Relaxed structures from a DFT study of an ordered monolayer of the amine C18H39N (R-NH2 → RNH2*, R = octadecyl) on bare α-Al2O3(0001)

They can include metastable forms, forms that only their symmetry keeps from distorting, and reference structures, such as a clean host or a free molecule. Many lattices were held, and may come from another functional. Learned potentials proposed many of the starting structures, and made any amorphous part.

A free molecule (18 C, 39 H and 1 N atoms), relaxed in rev-vdW-DF2:
58
pbc="F F F"
N 0.468 -0.069 -11.609
C -0.397 0.014 -10.425
C 0.434 -0.051 -9.148
C -0.413 -0.004 -7.877
C 0.419 -0.046 -6.595
C -0.422 -0.005 -5.32
C 0.412 -0.041 -4.04
C -0.428 -0.004 -2.763
C 0.405 -0.038 -1.482
C -0.437 0.001 -0.207
C 0.395 -0.032 1.075
C -0.448 0.009 2.35
C 0.384 -0.025 3.632
C -0.46 0.012 4.906
C 0.372 -0.022 6.189
C -0.471 0.016 7.463
C 0.362 -0.017 8.745
C -0.479 0.024 10.021
C 0.367 -0.002 11.294
H -0.083 -0.037 -12.469
H 1.108 0.729 -11.638
H -1.087 -0.847 -10.454
H -1.029 0.928 -10.396
H 1.042 -0.973 -9.166
H 1.15 0.795 -9.141
H -1.123 -0.852 -7.879
H -1.032 0.913 -7.879
H 1.128 0.803 -6.593
H 1.041 -0.962 -6.593
H -1.129 -0.857 -5.319
H -1.045 0.909 -5.323
H 1.117 0.812 -4.039
H 1.038 -0.954 -4.038
H -1.132 -0.858 -2.764
H -1.056 0.908 -2.766
H 1.031 -0.951 -1.478
H 1.11 0.816 -1.481
H -1.064 0.913 -0.212
H -1.14 -0.853 -0.208
H 1.022 -0.944 1.081
H 1.099 0.822 1.075
H -1.074 0.921 2.344
H -1.152 -0.844 2.349
H 1.087 0.83 3.634
H 1.012 -0.937 3.636
H -1.164 -0.842 4.904
H -1.087 0.923 4.902
H 1.075 0.833 6.191
H 0.999 -0.934 6.193
H -1.099 0.928 7.459
H -1.174 -0.838 7.462
H 1.067 0.837 8.746
H 0.988 -0.929 8.75
H -1.108 0.932 10.01
H -1.178 -0.832 10.021
H 1.054 0.858 11.328
H 0.98 -0.916 11.343
H -0.258 0.031 12.199

A free molecule (18 C, 39 H and 1 N atoms), relaxed in rev-vdW-DF2:
58
pbc="F F F"
N -0.32 -0.018 -11.703
C 0.43 -0.012 -10.444
C -0.402 -0.011 -9.158
C 0.448 -0.004 -7.887
C -0.38 -0.006 -6.602
C 0.464 -0.001 -5.328
C -0.37 0 -4.048
C 0.468 0 -2.77
C -0.371 0.001 -1.492
C 0.465 -0.002 -0.213
C -0.375 -0.002 1.064
C 0.461 -0.004 2.344
C -0.379 -0.004 3.621
C 0.457 0 4.901
C -0.383 0.001 6.178
C 0.453 0.007 7.458
C -0.387 0.01 8.735
C 0.448 0.018 10.015
C -0.404 0.02 11.284
H -0.93 0.801 -11.762
H -0.927 -0.839 -11.756
H 1.097 -0.892 -10.447
H 1.091 0.873 -10.452
H -1.069 0.872 -9.16
H -1.063 -0.898 -9.155
H 1.11 0.883 -7.894
H 1.119 -0.884 -7.891
H -1.043 -0.892 -6.597
H -1.049 0.875 -6.6
H 1.132 -0.883 -5.329
H 1.128 0.884 -5.333
H -1.036 -0.884 -4.046
H -1.037 0.883 -4.048
H 1.134 0.884 -2.77
H 1.134 -0.884 -2.769
H -1.035 0.885 -1.492
H -1.039 -0.882 -1.494
H 1.13 -0.887 -0.213
H 1.133 0.88 -0.211
H -1.04 0.882 1.063
H -1.042 -0.885 1.062
H 1.127 0.879 2.346
H 1.126 -0.888 2.345
H -1.044 -0.888 3.621
H -1.047 0.879 3.619
H 1.124 -0.882 4.903
H 1.121 0.885 4.9
H -1.046 -0.885 6.18
H -1.052 0.882 6.174
H 1.121 -0.875 7.462
H 1.117 0.893 7.455
H -1.056 0.891 8.731
H -1.05 -0.876 8.738
H 1.11 0.903 10.011
H 1.116 -0.863 10.018
H -1.059 0.905 11.318
H -1.05 -0.872 11.327
H 0.218 0.027 12.192

A slab (8 Al, 18 C, 39 H, 1 N and 12 O atoms), relaxed in rev-vdW-DF2 with the first 5 atoms held:
78
Lattice="4.4914 -1.5559 0 -0.8983 4.6676 0 0 0 54" pbc="T T F"
Al 0.001 0 1
O 2.917 -0.966 1.137
O 1.299 1.069 1.137
O 3.871 1.453 1.137
Al 0.899 2.593 2.002
Al 2.697 0.519 2.306
O -0.214 1.619 3.295
O 2.299 2.113 3.302
O 0.616 4.046 3.3
Al 0.002 0 4.193
Al 0.899 2.594 4.628
O 3.102 -1.066 5.513
O 1.106 0.969 5.515
O -0.616 3.205 5.509
Al 2.688 0.511 6.507
Al 3.593 3.106 6.783
O 2.472 1.983 7.647
O 1.512 -0.426 7.67
O 4.084 -0.066 7.774
Al 0.904 2.584 8.027
H 3.102 -1.053 9.605
N 1.477 2.947 9.94
H 2.795 1.356 9.963
H 0.813 3.475 10.517
C 2.073 1.811 10.666
H 1.273 1.062 10.818
H 3.501 2.925 11.849
C 2.697 2.18 12.008
H 4.036 0.483 12.169
H 1.943 2.687 12.639
C 3.249 0.979 12.769
H 2.445 0.227 12.883
H 0.101 3.655 14.047
C 3.798 1.335 14.15
H 0.663 1.218 14.331
H 2.998 1.816 14.746
C -0.145 1.694 14.919
H 3.553 -0.628 15.013
H 1.171 2.819 16.218
C 0.379 2.051 16.309
H 1.742 0.385 16.495
H -0.43 2.525 16.897
C 0.927 0.855 17.08
H 0.138 0.083 17.165
H 2.236 1.976 18.389
C 1.442 1.209 18.473
H 2.801 -0.459 18.666
H 0.629 1.683 19.056
C 1.983 0.01 19.245
H 0.293 3.907 19.324
C 2.489 0.363 20.643
H 3.284 1.129 20.564
H 3.843 -1.309 20.841
H 1.673 0.837 21.221
C 3.024 -0.837 21.417
H 1.332 3.063 21.493
H -0.174 1.841 22.74
C 3.524 -0.484 22.816
H -0.509 4.069 23.016
H 2.705 -0.013 23.391
C 3.162 2.985 23.591
H 2.369 2.216 23.667
H 0.862 0.993 24.916
C 0.068 0.226 24.991
H 0.525 3.225 25.191
H 3.74 -0.857 25.565
H 3.4 1.366 25.83
C -0.298 3.692 25.765
H 1.891 0.127 27.108
C 0.193 4.031 27.171
H 1.545 2.363 27.373
H -0.627 4.502 27.745
C 0.714 2.821 27.94
H -0.079 2.053 27.985
H 2.886 -0.756 29.34
C 1.179 3.16 29.355
H 1.56 2.271 29.882
H 0.353 3.577 29.955

A slab (8 Al, 18 C, 39 H, 1 N and 12 O atoms), relaxed in rev-vdW-DF2 with the first 5 atoms held:
78
Lattice="4.4914 -1.5559 0 -0.8983 4.6676 0 0 0 54" pbc="T T F"
Al 0.001 0 1
O 2.917 -0.966 1.137
O 1.299 1.069 1.137
O 3.871 1.453 1.137
Al 0.899 2.593 2.002
Al 2.695 0.519 2.305
O -0.217 1.622 3.302
O 2.298 2.114 3.3
O 0.611 4.047 3.294
Al 4.491 -1.555 4.192
Al 0.898 2.595 4.629
O 3.083 -1.063 5.508
O 1.119 0.962 5.514
O -0.612 3.229 5.514
Al 2.692 0.533 6.504
Al 4.485 -1.546 6.783
O 4.072 -0.015 7.647
O 2.466 2.022 7.663
O 1.49 -0.388 7.78
Al 0.886 2.597 8.031
H 1.158 0.922 9.554
N 0.953 1.877 9.926
H 3.418 -0.07 10.037
H 1.764 2.171 10.48
C -0.3 1.91 10.702
H -0.568 2.973 10.854
H 0.046 0.139 11.893
C -0.222 1.202 12.05
H 2.148 -0.722 12.284
H 0.604 1.636 12.646
C 2.976 -0.261 12.855
H 2.699 0.805 12.973
H 2.447 2.693 14.128
C 3.07 -0.907 14.236
H 0.054 3.4 14.487
H 3.9 -0.442 14.802
C 0.885 3.869 15.049
H 1.509 0.27 15.153
H 1.259 2.168 16.334
C 0.984 3.236 16.436
H 3.36 1.321 16.696
H 1.815 3.707 16.995
C -0.299 3.347 17.253
H -0.575 4.415 17.358
H 0.083 1.646 18.534
C -0.192 2.714 18.639
H 2.184 0.799 18.903
H 0.641 3.184 19.195
C 3.018 1.268 19.46
H 2.745 2.336 19.567
H 3.397 -0.435 20.741
C 3.122 0.633 20.846
H 1.007 0.269 21.106
H 3.953 1.103 21.405
C 1.838 0.744 21.662
H 1.562 1.812 21.76
H 1.314 3.718 22.957
C 1.942 0.12 23.053
H 3.419 2.879 23.325
H 2.776 0.592 23.606
C 0.661 0.243 23.874
H 0.39 1.313 23.966
H 0.139 3.224 25.176
C -0.128 4.294 25.268
H 2.248 2.393 25.559
H 1.61 0.099 25.813
C 3.089 2.871 26.098
H 3.72 -0.726 26.184
H 3.478 1.196 27.412
C 3.209 2.266 27.496
H 1.104 1.905 27.812
H -0.441 4.302 28.031
C 1.941 2.402 28.335
H 1.664 3.47 28.398
H 2.346 0.754 29.708
C 2.09 1.826 29.742
H 1.161 1.93 30.325
H 2.893 2.339 30.297

A slab (8 Al, 18 C, 39 H, 1 N and 12 O atoms), relaxed in rev-vdW-DF2 with the first 5 atoms held:
78
Lattice="4.4914 -1.5559 0 -0.8983 4.6676 0 0 0 54" pbc="T T F"
Al 0.001 0 1
O 2.917 -0.966 1.137
O 1.299 1.069 1.137
O 3.871 1.453 1.137
Al 0.899 2.593 2.002
Al 2.696 0.519 2.306
O -0.215 1.62 3.297
O 2.301 2.115 3.299
O 0.614 4.046 3.299
Al 0.001 0.002 4.194
Al 0.9 2.595 4.629
O 3.096 -1.071 5.513
O 1.115 0.97 5.512
O -0.618 3.214 5.514
Al 2.694 0.518 6.513
Al 4.489 -1.555 6.783
O 1.515 -0.408 7.686
O 4.086 -0.044 7.707
O 2.481 2.001 7.691
Al 0.9 2.593 8
H 3.26 0.99 10.009
N 0.84 2.699 10.037
H -0.609 4.177 9.954
H 1.602 3.331 10.309
H 1.042 1.767 10.415
C -0.478 3.211 10.475
C 3.828 1.782 11.985
H 3.248 -0.279 12.231
H 2.842 2.249 12.167
H 0.08 4.042 12.407
C 3.876 0.466 12.758
H 0.412 1.608 12.758
C 3.377 0.606 14.197
H 2.355 1.034 14.178
H 1.855 3.219 14.415
H -0.492 2.899 14.738
H 4.368 -1.119 15.05
C 3.345 -0.703 14.98
H 1.735 -0.127 16.302
C 2.756 -0.549 16.382
H 1.206 2.072 16.6
H 3.344 0.196 16.951
H 2.815 2.388 17.249
C 1.797 2.814 17.169
H 0.182 3.4 18.485
C 1.201 2.974 18.567
H 0.554 0.924 18.781
H 1.79 3.717 19.137
H 2.155 1.249 19.447
C 1.135 1.67 19.355
H 3.999 0.699 20.655
C 0.525 1.828 20.747
H 3.472 2.889 20.949
H 1.109 2.57 21.323
C 0.454 0.523 21.531
H 1.473 0.102 21.632
H 3.304 -0.461 22.822
C 4.324 -0.881 22.918
H 2.765 1.74 23.133
H 0.409 1.42 23.499
C 3.362 2.48 23.701
H -0.111 3.607 23.774
H 1.758 3.054 25.038
C 2.779 2.633 25.105
H 2.141 0.581 25.325
H 4.272 -1.291 25.669
C 2.735 1.325 25.889
H 3.758 0.907 25.951
H 1.138 1.883 27.239
C 2.164 1.471 27.298
H 0.635 4.089 27.526
H 2.756 2.218 27.859
H 3.158 -0.252 28.127
C 2.135 0.163 28.082
C 1.583 0.32 29.498
H 0.557 0.723 29.483
H 0.659 4.025 30.033
H 2.201 1.015 30.089

A slab (24 Al, 36 C, 78 H, 2 N and 36 O atoms), relaxed in rev-vdW-DF2 with the first 15 atoms held:
176
Lattice="1.7966 12.4468 0 -4.4914 1.5559 0 0 0 54" pbc="T T F"
Al -4.49 1.556 1
Al -0.897 4.668 1
Al -1.796 9.335 1
O -1.574 0.59 1.137
O -3.192 2.625 1.137
O -0.621 3.009 1.137
O -2.472 5.258 1.137
O 0.401 5.737 1.137
O -1.519 7.677 1.137
O 1.121 8.369 1.137
O -0.498 10.404 1.137
O -2.417 12.344 1.137
Al -3.592 4.149 2.002
Al 0.001 7.261 2.002
Al -0.897 11.929 2.002
Al -1.798 2.072 2.308
Al -2.696 6.737 2.301
Al 0.903 9.86 2.305
O -0.221 1.624 3.294
O -2.203 3.673 3.289
O -3.882 5.62 3.308
O -1.102 6.284 3.297
O -3.066 8.333 3.318
O -0.281 8.701 3.304
O -2.022 10.944 3.303
O 0.495 11.448 3.297
O -1.189 13.378 3.294
Al -0.004 0.001 4.202
Al -0.923 4.653 4.2
Al -1.774 9.348 4.223
Al -3.603 4.144 4.641
Al 0.015 7.251 4.555
Al -0.902 11.939 4.643
O -1.396 0.496 5.51
O -3.387 2.52 5.506
O -0.633 3.226 5.491
O -2.29 5.155 5.495
O -0.694 10.29 5.501
O -2.431 12.551 5.495
O 0.222 5.702 5.58
O -1.438 7.83 5.589
O -3.22 9.776 5.556
Al -1.81 2.062 6.53
Al 0.905 9.892 6.543
Al -2.705 6.699 6.575
Al -0.002 0.015 6.804
Al -0.929 4.619 6.802
Al -1.781 9.356 6.858
Al -0.017 7.235 7.319
O -2.983 1.141 7.687
O -0.401 1.524 7.741
O -2.047 3.528 7.66
O 0.596 4.212 7.65
O -1.309 6.146 7.727
O -2.921 8.218 7.683
O -0.255 8.908 7.69
O -2.187 10.886 7.679
O 0.663 11.355 7.665
Al -3.589 4.141 8.12
Al -0.9 11.945 8.093
H -2.225 5.318 9.539
H 0.133 9.946 9.818
H -2.321 9.635 9.858
N -2.94 4.679 9.954
N -0.659 11.885 10.053
H -1.623 3.086 10.2
H 0.201 12.442 10.157
H -3.586 5.281 10.478
H -3.82 2.152 10.561
C -0.462 10.496 10.569
H -1.393 12.36 10.591
C -2.323 3.66 10.834
C -1.792 9.799 10.814
H -1.031 7.779 10.864
H -3.415 7.41 11.292
C -3.394 2.734 11.404
H -2.434 10.449 11.444
C -1.547 8.483 11.546
H 0.097 10.538 11.522
H -1.754 4.138 11.655
H -4.222 3.344 11.816
H -2.026 1.207 12.124
C -2.802 7.823 12.117
H -2.651 12.794 12.146
H -0.849 8.669 12.389
C -2.884 1.796 12.502
H -3.436 8.585 12.611
H -1.702 6.048 12.67
H 0.372 3.845 12.878
C -2.176 13.297 13.01
C -2.432 6.742 13.13
H -2.489 2.391 13.346
H -0.92 11.605 13.511
H 1.508 12.337 13.479
H 1.167 9.296 13.586
C -3.6 5.94 13.697
H -1.891 7.222 13.971
C -1.703 12.224 13.991
H 0.138 5.07 14.13
H -2.332 4.314 14.339
H -0.236 1.946 14.416
C -2.841 11.318 14.467
C -3.147 4.936 14.757
H -1.627 9.59 14.943
H -1.222 12.705 14.865
H 0.473 7.284 15.038
H 0.869 10.379 14.952
C 0.231 2.472 15.272
C -2.397 10.219 15.433
H -2.697 5.486 15.607
H -0.57 3.089 15.723
H -2.966 2.392 15.844
C 0.943 7.777 15.912
H 0.937 12.456 15.922
C -3.777 2.999 16.293
H -1.904 10.681 16.311
H 0.156 8.412 16.364
H -2.329 7.634 16.474
H -0.246 5.326 16.553
C -0.395 0.52 16.789
C -3.117 8.271 16.924
H -1.2 1.128 17.248
H -3.32 3.523 17.155
H -1.815 12.861 17.332
C 0.228 5.83 17.418
H 0.289 10.499 17.418
H -2.643 8.769 17.793
C -2.614 13.474 17.792
H -0.559 6.467 17.867
H -3.022 5.709 17.992
H -0.931 3.373 18.076
C 0.757 11.005 18.286
C 0.674 4.782 18.438
H -3.943 1.535 18.659
H -0.042 11.621 18.743
H -2.477 10.887 18.832
C -0.458 3.883 18.938
H -0.38 8.548 18.934
H -3.349 6.848 19.303
C 1.224 9.955 19.292
H -1.251 4.509 19.391
H -3.688 3.774 19.506
H -1.583 1.409 19.609
C 0.096 9.056 19.797
C 0.005 2.84 19.956
H -2.791 12.019 20.153
H -3.14 8.94 20.349
H -0.695 9.683 20.253
H -1.045 6.603 20.447
C -1.115 1.934 20.466
H 0.474 3.355 20.817
C 0.559 8.008 20.808
H -1.914 2.554 20.914
H -4.347 1.825 21.035
H -0.476 11.966 21.169
C -0.567 7.107 21.311
C -0.641 0.903 21.491
H 1.034 8.516 21.67
H 0.692 5.437 21.847
H -1.357 7.729 21.776
H -1.722 4.638 21.966
C 0.032 12.458 22.022
H -0.156 1.427 22.338
C -0.098 6.053 22.314
H 1.281 10.764 22.508
H -0.736 13.087 22.512
H -1.129 9.988 22.682
C -1.229 5.15 22.809
C 0.513 11.387 23.003
H 0.38 6.559 23.175
H -2 5.734 23.338
H -0.86 4.376 23.501
C -0.617 10.495 23.517
H 1.021 11.876 23.855
H -1.374 11.084 24.061
H -0.243 9.716 24.2

A slab (24 Al, 36 C, 78 H, 2 N and 36 O atoms), relaxed in rev-vdW-DF2 with the first 15 atoms held:
176
Lattice="1.7966 12.4468 0 -4.4914 1.5559 0 0 0 54" pbc="T T F"
Al -4.49 1.556 1
Al -0.897 4.668 1
Al -1.796 9.335 1
O -1.574 0.59 1.137
O -3.192 2.625 1.137
O -0.621 3.009 1.137
O -2.472 5.258 1.137
O 0.401 5.737 1.137
O -1.519 7.677 1.137
O 1.121 8.369 1.137
O -0.498 10.404 1.137
O -2.417 12.344 1.137
Al -3.592 4.149 2.002
Al 0.001 7.261 2.002
Al -0.897 11.929 2.002
Al -1.798 2.071 2.309
Al -2.696 6.735 2.301
Al 0.904 9.864 2.304
O -0.216 1.625 3.299
O -2.202 3.673 3.291
O -3.88 5.622 3.306
O -1.101 6.285 3.298
O -3.063 8.333 3.319
O -0.282 8.701 3.301
O -2.024 10.948 3.3
O 0.496 11.449 3.298
O -1.188 13.38 3.295
Al -0.002 0.003 4.212
Al -0.92 4.648 4.2
Al -1.772 9.357 4.21
Al 0.014 7.249 4.547
Al -0.895 11.949 4.648
Al -3.6 4.139 4.65
O -1.391 0.501 5.515
O -3.375 2.51 5.522
O -0.627 3.23 5.491
O -2.289 5.162 5.494
O -3.227 9.778 5.547
O -0.693 10.286 5.488
O -2.425 12.562 5.493
O 0.223 5.709 5.578
O -1.424 7.831 5.608
Al 0.903 9.911 6.52
Al -1.799 2.048 6.551
Al -2.711 6.703 6.58
Al -4.474 1.571 6.829
Al -0.933 4.622 6.799
Al -1.791 9.364 6.839
Al -0.03 7.251 7.288
O -2.051 3.527 7.647
O 0.591 4.225 7.649
O -2.2 10.905 7.627
O -0.386 1.535 7.736
O -1.311 6.155 7.724
O -2.933 8.237 7.676
O -0.264 8.929 7.708
O 0.658 11.368 7.654
O -2.976 1.11 7.751
Al -3.583 4.158 8.126
Al -0.903 11.904 8.167
H -0.219 10.118 9.361
H -2.178 5.351 9.494
H -2.585 9.932 9.736
N -2.883 4.706 9.919
N -0.723 10.859 9.907
H -1.63 3.05 10.025
H -3.947 2.326 10.482
H -3.51 5.289 10.486
H -0.933 8.265 10.597
C -1.888 10.186 10.55
H -0.058 11.199 10.612
C -2.259 3.631 10.721
H -3.304 7.81 11.104
H -2.387 10.905 11.222
C -3.345 2.745 11.313
C -1.468 8.927 11.305
H -2.175 0.945 11.539
H -1.62 4.05 11.524
H -4.031 3.365 11.925
C -2.643 8.162 11.921
H -0.745 9.194 12.105
H -2.793 12.87 12.084
C -2.791 1.614 12.171
H -1.569 6.297 12.156
H -3.255 8.845 12.543
H 0.495 4.236 12.671
C -2.18 6.98 12.778
H -2.108 2.024 12.941
C -2.102 13.265 12.856
H -0.986 11.423 13.107
C -3.313 6.198 13.446
H 1.782 12.393 13.479
H -1.495 7.354 13.567
H 1.071 9.398 13.596
H -2.191 4.366 13.738
C -1.6 12.112 13.72
H 0.558 5.334 14.049
H -0.127 2.294 14.221
C -2.821 5.053 14.335
C -2.734 11.334 14.38
H -0.919 12.508 14.5
H -1.643 9.48 14.617
C -3.945 4.257 15.002
H 1.151 10.467 15
H -2.154 5.465 15.119
H 0.425 7.439 15.087
C -2.254 10.165 15.236
H -2.816 2.427 15.271
H -0.078 3.382 15.612
H -0.751 0.357 15.766
C -3.441 3.109 15.88
C 1.094 7.83 15.881
H -1.576 10.545 16.027
H -2.291 7.547 16.153
C -0.072 0.756 16.547
H 0.472 8.519 16.485
H -0.226 5.482 16.603
H -2.768 3.515 16.662
C -2.919 8.23 16.756
H -1.641 12.924 16.802
H -0.691 1.436 17.163
H 0.424 10.856 17.28
C 0.433 5.886 17.398
C -2.266 13.603 17.415
H -2.255 8.626 17.551
H -2.931 5.618 17.689
H -0.201 6.571 17.993
H -0.867 3.531 18.13
C 1.097 11.248 18.069
H -3.392 1.554 18.203
C -3.572 6.297 18.285
H -2.277 10.963 18.321
H 0.475 11.926 18.685
H -0.206 8.885 18.779
C -0.213 3.941 18.925
C -2.903 11.642 18.933
H -2.919 6.706 19.081
H -3.57 3.676 19.211
H -0.853 4.619 19.521
C 0.452 9.289 19.575
H -1.509 1.598 19.682
H -2.236 12.032 19.727
C 0.285 2.8 19.811
H -2.906 9.022 19.872
H -0.184 9.971 20.172
H -0.827 6.899 20.273
C -0.838 1.999 20.468
C 0.933 8.14 20.462
H -3.545 4.769 20.598
H -4.206 1.723 20.719
H -1.465 2.676 21.081
C -0.207 7.333 21.082
H -0.347 12.119 21.221
C -0.333 0.848 21.336
H -2.919 10.103 21.27
H -3.55 7.09 21.453
H -0.876 8.013 21.643
H -1.495 4.984 21.797
C 0.267 6.214 22.009
C 0.341 12.501 22.002
H -4.146 2.803 22.116
H 1.463 10.668 22.215
H -2.062 0.733 22.633
C -0.882 5.406 22.616
H -0.966 10.117 22.708
H 0.88 6.65 22.824
C 0.841 11.329 22.847
H 0.25 3.579 22.998
H -1.55 6.088 23.174
C -0.41 4.28 23.535
C -0.29 10.521 23.481
H 1.514 11.713 23.637
H -1.258 3.702 23.936
H 0.094 9.67 24.066
H -0.898 11.147 24.155
H 0.158 4.679 24.391

A slab (24 Al, 36 C, 78 H, 2 N and 36 O atoms), relaxed in rev-vdW-DF2 with the first 15 atoms held:
176
Lattice="1.7966 12.4468 0 -4.4914 1.5559 0 0 0 54" pbc="T T F"
Al -4.49 1.556 1
Al -0.897 4.668 1
Al -1.796 9.335 1
O -1.574 0.59 1.137
O -3.192 2.625 1.137
O -0.621 3.009 1.137
O -2.472 5.258 1.137
O 0.401 5.737 1.137
O -1.519 7.677 1.137
O 1.121 8.369 1.137
O -0.498 10.404 1.137
O -2.417 12.344 1.137
Al -3.592 4.149 2.002
Al 0.001 7.261 2.002
Al -0.897 11.929 2.002
Al -1.79 2.084 2.305
Al -2.696 6.739 2.309
Al 0.897 9.847 2.3
O -0.228 1.611 3.302
O -2.199 3.67 3.301
O -3.882 5.6 3.295
O -1.114 6.291 3.298
O -3.1 8.339 3.288
O -0.287 8.732 3.304
O -2 10.953 3.296
O 0.531 11.446 3.32
O -1.18 13.369 3.304
Al -4.465 1.578 4.216
Al -0.899 4.67 4.212
Al -1.818 9.315 4.196
Al -0.884 11.914 4.545
Al -3.588 4.171 4.649
Al -0.008 7.251 4.651
O -3.393 2.508 5.495
O -0.625 3.223 5.493
O -2.286 5.174 5.517
O 0.22 5.626 5.523
O -1.531 7.893 5.489
O -3.184 9.827 5.487
O -0.674 10.369 5.564
O -2.322 12.497 5.608
O 0.358 12.885 5.56
Al -1.793 2.131 6.528
Al -2.694 6.726 6.561
Al 0.883 9.81 6.564
Al -0.877 4.696 6.823
Al -1.831 9.284 6.79
Al 0 0.025 6.857
Al -0.925 11.929 7.279
O -0.411 1.562 7.65
O -2.031 3.593 7.634
O -0.303 8.877 7.619
O -2.966 1.153 7.717
O -3.871 5.786 7.736
O -2.946 8.204 7.674
O -2.198 10.821 7.714
O 0.654 11.332 7.674
O -1.274 6.207 7.755
Al -3.594 4.132 8.121
Al 0.015 7.279 8.178
H -2.872 9.897 9.345
H -3.155 2.348 9.496
H -0.106 9.896 9.706
N -3.367 3.28 9.92
N 0.789 8.028 9.905
H -1.367 3.83 10.049
H -2.768 5.837 10.448
H -4.22 3.173 10.481
C 0.268 9.275 10.536
H -3.348 8.93 10.614
H -2.298 11.774 10.585
C -2.233 3.774 10.73
H 0.58 12.019 11.115
H -0.574 9.018 11.2
C -2.555 5.151 11.292
C 1.368 10.015 11.294
H -0.534 5.877 11.51
H -1.995 3.069 11.55
H -3.48 5.09 11.901
C 0.909 11.334 11.922
H -3.387 1.267 12.122
C -1.425 5.713 12.147
H -2.12 7.756 12.087
H -2.709 10.915 12.089
H 0.02 11.161 12.561
H -0.502 1.59 12.679
C -1.814 7.011 12.849
C -2.479 13.542 12.761
H -1.122 4.966 12.91
H 0.198 7.775 13.099
C -0.192 0.848 13.443
H -2.712 6.834 13.472
H -2.148 12.825 13.539
H -1.444 9.632 13.625
H -2.675 3.184 13.692
C -0.706 7.602 13.715
H -1.091 0.674 14.065
C -3.575 3.006 14.312
H 0.202 3.495 14.252
C -1.115 8.906 14.395
H -0.408 6.862 14.484
H 0.879 9.722 14.588
C -3.97 4.308 15.011
H -2.001 8.725 15.034
H -3.268 2.262 15.075
H -0.762 11.555 15.146
H -1.957 5.082 15.221
C -0.002 9.531 15.231
H -0.366 2.575 15.649
H -3.555 6.951 15.799
C -2.845 4.906 15.859
C -0.425 10.83 15.915
H 0.335 8.805 15.998
H 1.568 11.649 16.112
H -2.525 4.165 16.618
C -3.234 6.21 16.559
H -1.308 10.639 16.555
H -1.862 1.041 16.673
H -1.221 6.988 16.765
C 0.685 11.46 16.753
H 0.371 4.478 17.199
H -2.833 8.85 17.333
C -2.109 6.811 17.403
C 0.265 12.759 17.439
H 1.021 10.733 17.52
H -4.024 2.67 17.648
C -2.505 8.116 18.097
H -0.621 12.57 18.076
H -1.154 2.966 18.208
H -1.788 6.074 18.166
C -0.42 0.931 18.285
H -0.499 8.913 18.296
H -3.389 7.938 18.739
C -1.384 8.73 18.937
H -2.119 10.765 18.864
C -0.829 2.232 18.973
H -0.094 0.2 19.051
H -3.317 4.581 19.181
H -1.717 2.05 19.609
C -1.792 10.031 19.629
H -1.054 7.997 19.7
C 0.288 2.842 19.819
H -0.438 4.88 19.765
H 0.209 10.831 19.848
H -2.681 9.846 20.263
H -1.41 12.684 20.395
C -0.112 4.138 20.522
C -0.682 10.648 20.479
H -3.877 3.658 20.577
H -2.603 6.495 20.72
H -0.997 3.954 21.162
H -0.361 9.917 21.248
C -1.098 11.95 21.165
C -3.48 6.294 21.366
H 0.254 6.765 21.352
H 0.904 12.74 21.413
H -1.995 11.767 21.787
H -2.527 2.146 21.916
C 0.001 12.565 22.031
H -3.139 5.545 22.108
C 0.611 6.021 22.093
H -1.883 8.385 22.249
C -2.215 1.429 22.698
H -0.253 5.815 22.753
H 0.305 11.837 22.81
C -2.745 8.191 22.914
H 0.993 8.682 22.902
H -0.206 2.244 22.954
H -3.112 1.251 23.319
C -1.111 2.052 23.553
C -3.149 9.482 23.625
H -2.393 7.45 23.656
H -1.43 3.009 23.996
H -2.307 9.919 24.185
H 0.52 7.747 24.337
H -0.823 1.38 24.379

A slab (24 Al and 36 O atoms), relaxed in rev-vdW-DF2 with the first 15 atoms held:
60
Lattice="1.7966 12.4468 0 -4.4914 1.5559 0 0 0 54" pbc="T T F"
Al -4.49 1.556 1
Al -0.897 4.668 1
Al -1.796 9.335 1
O -1.574 0.59 1.137
O -3.192 2.625 1.137
O -0.621 3.009 1.137
O -2.472 5.258 1.137
O 0.401 5.737 1.137
O -1.519 7.677 1.137
O 1.121 8.369 1.137
O -0.498 10.404 1.137
O -2.417 12.344 1.137
Al -3.592 4.149 2.002
Al 0.001 7.261 2.002
Al -0.897 11.929 2.002
Al -1.796 2.075 2.302
Al -2.694 6.742 2.303
Al 0.899 9.854 2.302
O -0.217 1.62 3.3
O -2.192 3.671 3.3
O -3.878 5.603 3.301
O -1.114 6.288 3.301
O -3.089 8.338 3.302
O -0.285 8.714 3.301
O -2.013 10.954 3.301
O 0.504 11.449 3.3
O -1.183 13.382 3.301
Al 0.001 0.001 4.201
Al -0.899 4.668 4.202
Al -1.794 9.336 4.203
Al -3.593 4.15 4.617
Al 0.002 7.26 4.615
Al -0.898 11.929 4.617
O -3.375 2.53 5.517
O -0.614 3.215 5.517
O -2.298 5.147 5.517
O 0.218 5.641 5.519
O -1.51 7.882 5.518
O -3.196 9.816 5.518
O -0.68 10.309 5.517
O -2.41 12.551 5.517
O 0.396 12.928 5.516
Al -1.797 2.075 6.52
Al -2.694 6.742 6.522
Al 0.899 9.855 6.521
Al 0 0.002 6.803
Al -0.897 4.668 6.805
Al -1.796 9.336 6.806
O -2.972 1.148 7.688
O -0.406 1.521 7.688
O -2.013 3.556 7.69
O -3.869 5.815 7.689
O -1.303 6.189 7.689
O -2.909 8.223 7.689
O -0.275 8.928 7.688
O -2.201 10.857 7.689
O 0.683 11.336 7.688
Al 0.001 7.262 7.846
Al -3.594 4.149 7.854
Al -0.898 11.93 7.852
